Relaxed structures from a DFT study of an O vacancy near the interface of Al2O3 on Si(001)

They can include metastable forms and reference structures, such as a clean host or a free molecule. Learned potentials proposed many of the starting structures, and made any amorphous part.

A periodic cell (Al108H8O185Si208, charge +1, net moment 1 μB), relaxed in HSE06:
509
Lattice="10.8885 10.8885 0 -10.8885 10.8885 0 0.0498 0.3116 31.9149" pbc="T T T"
O 1.426 4.23 0.075
O -6.872 7.095 0.114
O 4.023 7.082 0.134
O 1.432 15.118 0.087
Si -2.515 2.587 0.532
Si 0.221 5.292 0.533
Si -5.796 5.926 0.524
Si -4.887 10.434 0.497
Si 5.999 10.441 0.524
Si 5.094 5.914 0.562
Si -2.518 13.479 0.572
Si 0.237 16.189 0.557
Si -0.195 0.462 0.658
Si 2.542 3.184 0.722
Si 3.029 8.239 0.736
Si -7.86 8.257 0.717
Si -3.162 8.773 0.66
Si 7.719 8.773 0.666
Si -0.2 11.341 0.705
Si 2.546 14.069 0.735
Si -4.103 6.979 1.841
Si 1.366 6.954 1.82
Si -4.021 12.226 1.848
Si 6.877 12.238 1.841
Si 1.38 17.856 1.823
Si -1.341 4.171 1.879
Si 6.788 6.98 1.858
Si -1.408 9.708 1.904
Si 9.49 9.717 1.879
Si -1.333 15.067 1.897
Si 1.412 1.548 1.976
Si 4.088 4.337 2.003
Si -6.585 9.676 1.998
Si 4.298 9.671 2.011
Si 1.415 12.439 1.998
Si 4.101 15.237 1.986
Si -2.703 5.596 3.168
Si 0.023 8.316 3.186
Si -8.056 11.04 3.239
Si -5.381 13.723 3.163
Si 5.513 13.731 3.154
Si -2.7 16.487 3.182
Si 0.024 19.214 3.178
Si -0.012 2.86 3.33
Si 2.69 5.657 3.328
Si 2.834 11.037 3.253
Si -0.009 13.752 3.346
Si 2.704 16.552 3.321
Si -5.359 8.27 3.378
Si 5.528 8.269 3.39
Si -2.694 11.03 3.367
Si 8.205 11.035 3.353
Si -4.042 4.218 4.548
Si -1.345 6.957 4.567
Si -9.478 9.675 4.556
Si 1.408 9.67 4.564
Si -6.744 12.423 4.604
Si 4.152 12.429 4.601
Si -4.044 15.104 4.553
Si -1.339 17.855 4.566
Si -1.333 1.506 4.695
Si 1.365 4.245 4.654
Si -6.791 6.962 4.682
Si 4.091 6.959 4.686
Si -4.02 9.64 4.715
Si 6.875 9.649 4.707
Si -1.337 12.393 4.7
Si 1.376 15.141 4.652
Si 0.065 0.127 5.969
Si -2.709 2.895 5.989
Si 2.758 2.871 5.973
Si -5.404 5.56 5.954
Si 0.004 5.613 5.982
Si 5.481 5.559 5.957
Si -8.151 8.339 5.989
Si -2.654 8.28 6.022
Si 2.735 8.336 5.996
Si 8.238 8.289 6.018
Si -5.413 11.045 5.996
Si 0.063 11.013 5.974
Si 5.482 11.051 5.993
Si -2.71 13.782 5.993
Si 2.765 13.764 5.97
Si 0.012 16.509 5.978
Si 1.404 1.496 7.338
Si -1.344 4.245 7.349
Si 4.122 4.223 7.328
Si -4.052 6.916 7.341
Si 6.84 6.923 7.334
Si 1.383 6.964 7.348
Si -6.787 9.683 7.35
Si -1.29 9.664 7.345
Si 4.105 9.688 7.345
Si 9.601 9.669 7.343
Si 1.408 12.388 7.332
Si -1.336 15.137 7.341
Si 4.127 15.115 7.326
Si 1.39 17.856 7.344
Si -4.052 12.405 7.357
Si 6.839 12.411 7.358
Si 0.02 2.856 8.69
Si -2.694 5.586 8.727
Si 2.764 5.585 8.683
Si -5.417 8.299 8.688
Si 0.043 8.323 8.722
Si 5.477 8.307 8.684
Si -8.146 11.024 8.718
Si -2.663 11.029 8.691
Si 2.748 11.03 8.715
Si 8.229 11.035 8.69
Si -5.423 13.766 8.702
Si 0.028 13.75 8.685
Si 5.468 13.773 8.704
Si -2.687 16.48 8.714
Si 2.772 16.479 8.681
Si 0.048 19.214 8.715
Si 1.388 4.225 10.028
Si -4.03 9.656 10.032
Si 6.862 9.666 10.032
Si -6.779 12.393 10.038
Si 4.113 12.4 10.039
Si 1.4 15.117 10.024
Si -1.326 17.867 10.049
Si -1.326 1.499 10.093
Si -4.052 4.221 10.079
Si -6.762 6.934 10.071
Si 4.126 6.939 10.057
Si -1.337 6.98 10.059
Si -9.502 9.668 10.101
Si 1.388 9.677 10.095
Si -1.321 12.389 10.079
Si -4.045 15.111 10.059
Si 2.722 2.836 11.383
Si 0.028 5.605 11.369
Si -8.139 8.282 11.43
Si -2.692 8.318 11.447
Si 2.754 8.287 11.416
Si 8.21 8.32 11.431
Si -5.38 11.048 11.355
Si 5.519 11.065 11.361
Si -2.713 13.741 11.431
Si 2.735 13.736 11.388
Si -5.364 16.491 11.426
Si 0.047 16.501 11.364
Si 0.02 0.129 11.484
Si -5.366 5.606 11.451
Si 0.02 11.027 11.478
Si 8.168 13.735 11.451
Si -1.361 4.285 12.711
Si -6.717 9.676 12.671
Si 4.175 9.688 12.657
Si -6.75 15.064 12.67
Si 4.146 15.06 12.7
Si -1.333 15.165 12.691
Si 1.391 1.508 12.82
Si 1.36 6.935 12.772
Si -4.064 12.355 12.809
Si 1.395 12.409 12.811
Si 6.824 12.355 12.849
Si -3.987 17.842 12.827
Si 1.373 17.806 12.798
Si -3.998 6.959 12.862
Si -1.38 9.684 12.853
Si 9.516 9.664 12.86
Si 2.792 5.504 13.989
Si 2.846 10.985 14.049
Si 2.81 16.39 14.032
Si -0.064 2.931 14.063
Si -5.382 8.415 14.108
Si 5.529 8.414 14.07
Si -8.047 10.97 14.065
Si -5.473 13.72 14.114
Si -0.046 13.833 14.075
Si -2.62 5.566 14.235
Si -0.03 8.27 14.166
Si 5.439 13.745 14.168
Si -2.605 16.451 14.193
Si -0.021 19.147 14.188
Si -2.751 11.045 14.275
Si 8.15 11.009 14.291
Si 4.094 7.01 15.204
Si -6.749 6.955 15.273
Si 1.411 9.686 15.348
Si 1.421 4.186 15.364
Si -9.457 9.652 15.385
Si -4.052 15.039 15.431
Si 1.45 15.053 15.407
Si -1.398 1.641 15.532
Si 4.099 12.338 15.543
Si -6.803 12.355 15.542
Si -1.407 12.559 15.524
Si 6.818 15.08 15.531
Si -1.301 6.938 15.694
Si 6.757 9.634 15.72
Si -4.139 9.692 15.702
Si -1.283 17.77 15.701
Si 0.469 0.603 16.418
Si 0.434 11.492 16.421
Si 5.646 5.848 16.455
Si 2.159 2.293 16.566
Si 2.645 8.168 16.607
Si 2.17 13.13 16.593
Si 2.662 18.996 16.637
Si -5.198 5.903 16.656
Si 0.52 5.807 16.77
Si 0.528 16.646 16.832
Si -2.933 8.12 17.012
Si -2.972 13.643 17.026
Si 7.927 13.6 17.033
Si -2.898 18.941 17.034
O 1.567 7.031 17.126
Si -5.305 11.332 17.082
Si 5.588 11.281 17.075
O 1.564 17.879 17.204
O -4.048 6.924 17.279
O -4.061 17.657 17.357
O 6.961 12.23 17.49
O -3.943 12.297 17.487
H 4.929 5.326 17.657
H 0.165 0.313 17.848
O -7.299 8.703 17.803
O 3.582 8.73 17.779
H 0.095 11.178 17.832
H 4.92 16.249 17.791
O 2.226 2.382 18.226
O 0.493 5.057 18.228
O 2.256 13.187 18.26
O 0.447 15.893 18.296
O 8.495 8.653 18.443
O -2.409 8.806 18.371
O -2.75 14.331 18.442
O -2.671 3.32 18.473
O 5.191 11.216 18.7
O -5.699 11.304 18.72
Al -4.533 17.076 19.099
O 1.447 10.023 19.231
Al 1.153 3.652 19.27
O -9.365 10.052 19.308
Al 1.625 11.718 19.333
Al -9.255 11.766 19.291
Al 1.203 14.483 19.256
Al 3.734 8.245 19.428
Al 7.041 11.754 19.378
Al -3.884 11.861 19.395
O 5.437 7.586 19.482
Al -7.127 8.288 19.463
O 2.641 15.565 19.491
O 0.365 2.087 19.649
O 2.585 4.726 19.627
O -5.446 7.616 19.633
O 8.804 11.47 19.6
O -2.127 11.59 19.575
O 0.369 12.961 19.667
O -5.322 15.669 19.75
O -2.952 16.614 19.716
O -2.956 5.625 19.846
Al 1.168 6.068 19.767
O 5.526 15.53 19.844
Al 1.271 16.906 19.784
Al -2.269 9.711 19.886
O 2.234 7.498 19.971
Al 8.666 9.644 19.953
O 2.299 18.368 20.031
Al -3.336 3.775 20.133
Al -4.608 6.161 20.054
O -0.209 7.212 20.094
Al -3.419 14.808 20.131
O -0.132 18.038 20.085
Al 0.825 8.797 20.334
O 6.892 10.133 20.28
O -3.984 10.243 20.318
O 6.558 13.116 20.323
O -4.348 13.245 20.325
Al 4.497 10.991 20.379
Al -6.435 11.143 20.412
Al 0.909 19.654 20.354
O 2.929 11.799 20.537
O -7.967 12.006 20.499
Al -1.041 1.64 20.588
Al 4.035 4.591 20.586
O 0.339 4.679 20.599
Al -1.084 12.61 20.583
Al 3.98 15.246 20.556
Al -1.778 17.589 20.584
Al -1.788 6.664 20.692
O 4.342 9.304 20.706
O -6.572 9.446 20.678
O 0.59 15.472 20.733
O -0.767 9.654 20.755
O -0.68 20.478 20.824
Al 6.097 8.548 20.927
Al -4.836 8.758 20.954
O -1.865 3.116 21.121
O -2.856 8.137 21.067
O -1.852 14.171 21.095
O -2.752 19.042 21.088
O 4.141 13.848 21.607
O -6.729 14.048 21.618
O -4.77 6.563 21.802
O 6.052 6.979 21.919
O -5.682 11.691 21.935
O -0.223 0.951 21.98
O 3.463 5.659 22.019
O 5.129 11.594 21.955
O -0.327 11.878 21.991
Al -8.032 12.869 22.047
O -4.008 15.073 22.025
O 3.426 16.292 21.982
O 1.309 9.257 22.051
Al 5.862 13.357 22.06
Al -5.05 13.454 22.068
O 6.924 14.902 22.062
Al -0.505 15.443 22.103
O -1.786 16.706 22.131
O 1.461 20.11 22.1
Al -0.422 4.513 22.166
O -1.806 5.707 22.205
Al 3.04 12.486 22.175
O 1.579 3.176 22.391
Al -0.318 10.08 22.454
Al -0.113 20.967 22.489
O 1.71 13.625 22.6
O -4.658 9.187 22.717
Al 4.592 6.754 22.818
Al 4.651 17.296 22.753
Al -2.55 3.087 22.922
Al 2.221 4.73 22.939
Al -2.699 8.476 22.876
Al 6.609 10.858 22.858
Al -4.201 10.997 22.878
O 7.364 12.485 22.894
O -3.513 12.646 22.861
Al -2.601 14.132 22.91
Al 2.187 15.341 22.904
Al -2.439 19.213 22.871
O 0.759 5.69 23.047
Al -3.651 5.568 23.087
O 0.767 16.396 23.097
Al -3.794 16.6 23.076
O -6.848 7.94 23.241
O -0.913 8.359 23.164
O -2.532 10.265 23.227
O -0.728 19.178 23.213
O 8.178 10.037 23.306
O -8.712 11.811 23.287
O -0.795 3.181 23.383
O 4.008 8.324 23.366
Al -8.382 8.76 23.397
Al 2.42 9.253 23.401
O 2.551 11.182 23.408
O -0.84 14.145 23.369
Al 0.46 1.841 23.474
Al 0.295 12.738 23.497
Al 0.108 7.124 23.936
O -3.236 7.168 23.936
O 5.419 5.713 23.986
O 5.289 13.575 23.954
O -5.558 13.713 23.959
O 5.511 16.424 23.991
Al 0.15 17.832 23.978
O -3.214 18.101 23.974
Al -5.856 9.212 24.245
O -0.172 10.933 24.168
O -2.94 15.36 24.244
O -0.229 21.742 24.176
O -2.879 4.35 24.273
O 3.001 4.205 24.418
O 3.019 15.043 24.417
O 1.493 8.099 24.513
O 5.668 10.751 24.463
O -5.101 10.885 24.476
O -7.61 9.812 24.637
O 1.571 18.715 24.58
Al 4.8 9.218 24.714
Al 4.766 15.066 24.699
Al -6.135 15.182 24.689
Al -1.751 10.518 24.828
Al 9.083 10.454 24.817
Al -8.654 11.364 25.043
Al 5.091 12.285 25.092
Al -5.742 12.378 25.065
Al 2.149 11.361 25.232
O 1.117 12.947 25.177
O 1.087 2.061 25.262
O -0.562 6.216 25.32
O 3.219 9.722 25.297
O -0.597 17.05 25.363
Al -1.952 5.109 25.533
Al -3.474 7.698 25.625
O -5.157 8.325 25.629
O -7.384 12.511 25.637
Al -2.004 15.979 25.577
Al 7.453 7.698 25.686
O -2.33 9.08 25.683
O 3.472 12.508 25.71
Al 2.352 3.182 25.82
O 5.766 8.269 25.788
O 8.613 9.03 25.757
Al 2.349 14.089 25.83
Al 2.05 8.538 26.2
O -2.31 11.524 26.188
O 8.524 11.471 26.166
Al 2.035 19.317 26.216
O -3.118 6.117 26.4
O -9.396 10.233 26.38
O 1.256 10.333 26.465
O 4.493 15.2 26.476
O -6.362 15.262 26.473
O 1.865 15.808 26.548
O -3.133 17.006 26.464
O 1.873 4.911 26.583
O -4.967 12.943 26.557
O 5.888 12.868 26.561
O -0.974 4.264 26.767
O 3.509 7.43 26.811
O -1.019 15.107 26.795
O 3.502 18.325 26.759
Al 0.308 5.794 26.905
Al 0.294 16.637 26.933
Al 3.418 5.709 27.076
Al 3.42 16.588 27.057
O 0.839 7.574 27.159
Al -3.505 12.277 27.195
Al 7.377 12.26 27.189
O 0.829 18.416 27.184
Al -5.668 8.114 27.409
Al -2.669 9.757 27.357
Al 8.269 9.766 27.403
Al 5.216 8.082 27.544
O -3.629 8.28 27.651
Al -10.43 10.884 27.698
Al 4.733 13.736 27.674
O -8.108 13.778 27.694
Al -6.126 13.774 27.671
O 2.722 13.771 27.727
O 7.319 8.301 27.767
Al 0.335 10.885 27.833
Al -1.177 3.013 27.947
O -1.001 9.727 28.013
Al -1.212 13.912 28.037
O -0.895 20.639 27.956
Al -3.242 6.58 28.13
O 8.001 13.563 28.132
O -5.208 6.524 28.226
O -3.833 10.892 28.203
O -2.911 13.548 28.21
Al -3.224 17.484 28.204
O -0.232 1.548 28.275
O 5.715 6.538 28.337
O 7.084 10.908 28.252
O -6.175 9.418 28.383
O -0.293 12.443 28.39
O -1.416 6.882 28.486
Al -0.23 8.147 28.466
O 4.723 9.427 28.454
O -1.391 17.765 28.527
Al -0.213 19.038 28.483
O 0.54 5.254 28.668
O 0.537 16.095 28.678
Al 1.925 4.204 28.798
O 3.35 5.266 28.844
O -6.432 12.249 28.758
O 4.428 12.242 28.776
O 3.348 16.153 28.83
O -9.065 10.955 28.909
Al -8.158 12.446 28.924
O 5.635 14.656 28.935
Al 1.934 15.075 28.861
O 1.783 10.953 28.961
Al 2.698 12.432 28.957
O -5.259 14.67 28.965
Al -5.422 10.755 29.122
Al 5.482 10.774 29.161
O -2.902 5.236 29.269
O -2.886 16.122 29.318
Al 5.035 16.281 29.398
Al 5.018 5.387 29.452
Al 7.325 14.531 29.505
O -0.961 3.524 29.643
Al -1.047 5.421 29.601
Al -3.582 14.542 29.56
Al -1.037 16.312 29.647
O -0.969 14.432 29.723
O 1.669 2.717 29.843
O 0.565 8.608 29.872
O 1.663 13.595 29.903
O 0.596 19.486 29.881
Al -0.009 2.093 30.14
Al -0.024 12.991 30.218
Al -9.469 9.965 30.364
Al 1.401 9.95 30.402
O -5.175 10.92 30.841
O 5.713 10.956 30.873
O -10.477 11.35 31.01
O 5.517 16.459 31.024
O 0.403 11.336 31.063
O 7.557 14.06 31.131
O -5.372 16.423 31.073
O -0.591 6.006 31.163
H -2.677 8.707 31.198
H 8.182 8.704 31.198
O -3.346 14.061 31.18
O -0.565 16.924 31.189
O -8.277 9.631 31.515
O 2.608 9.602 31.528
H 3.395 13.741 31.571
H -7.501 13.751 31.551
O -1.092 2.007 31.866
O -1.094 12.893 31.909
